Relaxed crystal structures

CsSrBiCl6 (P312), relaxed in r2SCAN+rVV10:
{"group": "P312", "cell": {"a": 7.394, "c": 7.123}, "sites": [["Cs", "1a", 0, 0, 0], ["Sr", "1d", "1/3", "2/3", 0.5], ["Bi", "1f", "2/3", "1/3", 0.5], ["Cl", "6l", 0.3872, 0.0165, 0.7217]]}

SrPbCl4 (Pmn21), relaxed in r2SCAN+rVV10:
{"group": "Pmn2_1", "cell": {"a": 4.512, "b": 7.537, "c": 9.017}, "sites": [["Pb", "2a", 0, -0.0144, 0.097], ["Sr", "2a", 0, 0.5034, 0.3852], ["Cl", "2a", 0, 0.9005, 0.4269], ["Cl", "2a", 0, 0.384, 0.0744], ["Cl", "2a", 0, 0.7619, 0.8429], ["Cl", "2a", 0, 0.2838, 0.6718]]}

SrSn2Cl6 (P3), relaxed in r2SCAN+rVV10:
{"group": "P3", "cell": {"a": 7.626, "c": 4.54}, "sites": [["Sr", "1a", 0, 0, 0], ["Sn", "1b", "1/3", "2/3", -0.1904], ["Sn", "1c", "2/3", "1/3", 0.4074], ["Cl", "3d", 0.4146, 0.0691, 0.0014], ["Cl", "3d", 0.2474, 0.3143, -0.4965]]}

SrICl3 (R3m), relaxed in r2SCAN+rVV10:
{"group": "R3m", "cell": {"a": 4.482, "c": 31.849}, "sites": [["Sr", "3a", 0, 0, 0], ["Cl", "3a", 0, 0, -0.1197], ["I", "3a", 0, 0, -0.1935], ["Cl", "3a", 0, 0, -0.2889], ["Cl", "3a", 0, 0, 0.2948]]}

SrGaCl3 (R3c), relaxed in r2SCAN+rVV10:
{"group": "R3c", "cell": {"a": 7.609, "c": 18.568}, "sites": [["Sr", "6a", 0, 0, 0], ["Ga", "6a", 0, 0, 0.2883], ["Cl", "18b", 0.065, 0.372, 0.0615]]}

SrHgCl4 (I-42m), relaxed in r2SCAN+rVV10:
{"group": "I-42m", "cell": {"a": 6.68, "c": 7.476}, "sites": [["Sr", "2a", 0, 0, 0], ["Hg", "2b", 0, 0, 0.5], ["Cl", "8i", 0.2165, 0.2165, 0.3058]]}

SrPbBrCl3 (Pmn21), relaxed in r2SCAN+rVV10:
{"group": "Pmn2_1", "cell": {"a": 4.609, "b": 7.684, "c": 9.205}, "sites": [["Pb", "2a", 0, -0.0237, 0.097], ["Sr", "2a", 0, 0.4879, 0.3984], ["Br", "2a", 0, 0.8937, 0.426], ["Cl", "2a", 0, 0.3914, 0.0843], ["Cl", "2a", 0, 0.7571, 0.8493], ["Cl", "2a", 0, 0.2745, 0.6686]]}

SrPb2Cl6 (P31m), relaxed in r2SCAN+rVV10:
{"group": "P31m", "cell": {"a": 7.677, "c": 4.474}, "sites": [["Sr", "1a", 0, 0, 0], ["Pb", "2b", "1/3", "2/3", 0.5827], ["Cl", "3c", 0.2564, 0, 0.5004], ["Cl", "3c", 0.5937, 0, 0.0014]]}

SrGeCl4 (Pmn21), relaxed in r2SCAN+rVV10:
{"group": "Pmn2_1", "cell": {"a": 4.26, "b": 7.723, "c": 8.935}, "sites": [["Ge", "2a", 0, -0.0534, 0.062], ["Sr", "2a", 0, 0.5312, 0.3848], ["Cl", "2a", 0, 0.9298, 0.4355], ["Cl", "2a", 0, 0.3651, 0.0842], ["Cl", "2a", 0, 0.7508, 0.8614], ["Cl", "2a", 0, 0.2925, 0.6801]]}

Sr2Pb2BrCl7 (Pm), relaxed in r2SCAN+rVV10:
{"group": "Pm", "cell": {"a": 7.606, "b": 4.562, "c": 9.11, "beta": 88.58}, "sites": [["Pb", "1a", 0.981, 0, 0.097], ["Pb", "1b", 0.0204, 0.5, 0.6153], ["Sr", "1a", 0.496, 0, 0.4019], ["Sr", "1b", 0.4996, 0.5, 0.9007], ["Br", "1a", 0.9057, 0, 0.4325], ["Cl", "1b", 0.1057, 0.5, 0.9384], ["Cl", "1a", 0.3829, 0, 0.0888], ["Cl", "1b", 0.614, 0.5, 0.5895], ["Cl", "1a", 0.7635, 0, 0.8498], ["Cl", "1b", 0.2498, 0.5, 0.3636], ["Cl", "1a", 0.2805, 0, 0.6869], ["Cl", "1b", 0.717, 0.5, 0.1753]]}
